Relaxed point defects in KSr2Br5 (I4/mcm)

Each is one defect in a periodic cell, named by the atoms that it adds and removes. Nearby atoms may have rearranged, and its site needn't be the most stable one. Unless it was free, the lattice is the bulk crystal's, which may come from another functional.

One interstitial H atom (Br40HK8Sr16, charge +1), loosely relaxed in r2SCAN:
65
Lattice="-8.5516 -8.5516 0 8.5516 -8.5516 0 0 0 14.1952" pbc="T T T"
Br 0.074 -8.531 0.041
Sr 1.434 -2.911 0.039
Sr -2.878 -9.832 0.087
Sr 3.019 -7.201 0.069
Br -4.096 -12.787 0.266
Br 1.301 -14.077 1.895
Br 3.074 -9.842 1.922
Br 5.656 -7.36 1.939
Br -2.945 -7.231 1.949
Br 1.325 -5.506 1.948
Br -1.217 -2.995 1.919
Br -5.508 -9.738 1.951
Br -1.062 -11.445 2.205
K 0.016 -8.168 3.543
K -4.128 -4.274 3.458
H 0.058 -11.482 3.58
K 0.004 -0.064 3.559
K 4.103 -4.263 3.702
Br 1.157 -11.534 4.897
Br -3.12 -9.888 5.213
Br 5.493 -9.762 5.182
Br -5.656 -7.356 5.193
Br 2.966 -7.219 5.189
Br -1.33 -5.512 5.178
Br 1.221 -3.013 5.222
Br -1.324 -14.058 5.254
Br 4.109 -12.808 6.91
Sr 2.886 -9.839 7.049
Br -0.073 -8.571 7.003
Sr -3.02 -7.224 7.045
Sr -1.441 -2.93 7.095
Sr 1.255 -14.28 7.162
Sr -1.49 -11.499 7.186
Sr -5.697 -9.924 7.181
Br 8.465 -8.575 7.167
Sr 5.571 -7.2 7.179
Sr 1.264 -5.62 7.158
Br 4.194 -4.299 7.241
Br 1.179 -11.578 8.85
Br 5.423 -9.877 9.021
Br 2.901 -7.351 9.028
Br -1.404 -5.557 8.995
Br -1.326 -14.111 9.111
Br -3.038 -9.786 9.08
Br -5.562 -7.283 9.055
Br 1.151 -3.029 9.064
K -4.255 -4.287 10.617
K -4.274 -12.819 10.747
K -0.018 -8.49 10.661
K -0.022 -0.056 10.659
Br 1.333 -14.087 12.229
Br -5.41 -9.878 12.312
Br 3.063 -9.798 12.252
Br -2.939 -7.312 12.301
Br 5.551 -7.253 12.278
Br 1.425 -5.502 12.329
Br -1.189 -3.032 12.27
Br -1.197 -11.575 12.46
Sr 1.477 -11.486 14.142
Br -8.476 -8.569 14.131
Sr -1.261 -14.26 14.18
Sr 5.684 -9.912 14.164
Sr -5.58 -7.192 14.158
Sr -1.272 -5.604 14.172
Br -4.206 -4.285 14.158

One interstitial H atom (Br40HK8Sr16, charge -1), loosely relaxed in r2SCAN:
65
Lattice="-8.5516 -8.5516 0 8.5516 -8.5516 0 0 0 14.1952" pbc="T T T"
Sr -1.396 -14.237 -0.001
Sr 1.279 -11.557 -0.001
Sr 5.589 -9.96 0
Br -0.09 -8.65 0.005
H -3.46 -7.761 0.01
Sr -5.666 -7.29 0.009
Sr -1.727 -6.012 0.006
Sr 1.232 -3.044 -0.001
Br -0.055 -0.056 0.005
Br 1.206 -14.152 1.933
Br -1.329 -11.642 1.931
Br -5.565 -9.86 1.928
Br 2.95 -9.875 1.913
Br 5.489 -7.339 1.927
Br 1.24 -5.602 1.93
Br -1.315 -3.026 1.937
Br -2.775 -6.989 2.624
K 4.23 -4.266 3.516
K 0.023 -0.049 3.52
K 0.006 -8.449 3.56
K -4.205 -4.221 3.558
Br -1.262 -14.091 5.17
Br 1.273 -11.551 5.176
Br -2.993 -9.828 5.196
Br 5.552 -9.795 5.177
Br -5.563 -7.277 5.202
Br 3.029 -7.278 5.176
Br 1.367 -2.91 5.158
Br -1.106 -5.39 5.296
Br -0.002 -17.072 7.102
Sr 1.353 -14.16 7.099
Br -4.241 -12.825 7.096
Sr -1.331 -11.473 7.097
Sr 2.934 -9.891 7.098
Sr -5.556 -9.832 7.099
Br 0.023 -8.53 7.1
Sr 5.638 -7.189 7.098
Sr -2.859 -7.131 7.094
Sr 1.422 -5.551 7.101
Br -4.254 -4.255 7.094
Sr -1.276 -2.857 7.1
Br -1.116 -5.393 8.906
Br -1.264 -14.09 9.026
Br 1.274 -11.554 9.019
Br -2.994 -9.83 8.996
Br 5.546 -9.8 9.02
Br -5.557 -7.272 8.995
Br 3.031 -7.277 9.023
Br 1.367 -2.914 9.039
K 0.019 -8.455 10.636
K -4.189 -4.24 10.636
K 4.231 -4.272 10.673
K 0.019 -0.045 10.68
Br -2.764 -7.018 11.589
Br 1.209 -14.16 12.266
Br -1.317 -11.645 12.251
Br -5.574 -9.852 12.263
Br 2.948 -9.874 12.281
Br 5.494 -7.344 12.264
Br 1.235 -5.605 12.264
Br -1.314 -3.025 12.258
Sr -3.015 -9.994 14.179
Sr 2.865 -7.251 14.193
Br -4.356 -4.356 14.191
Br 4.212 -4.354 14.186
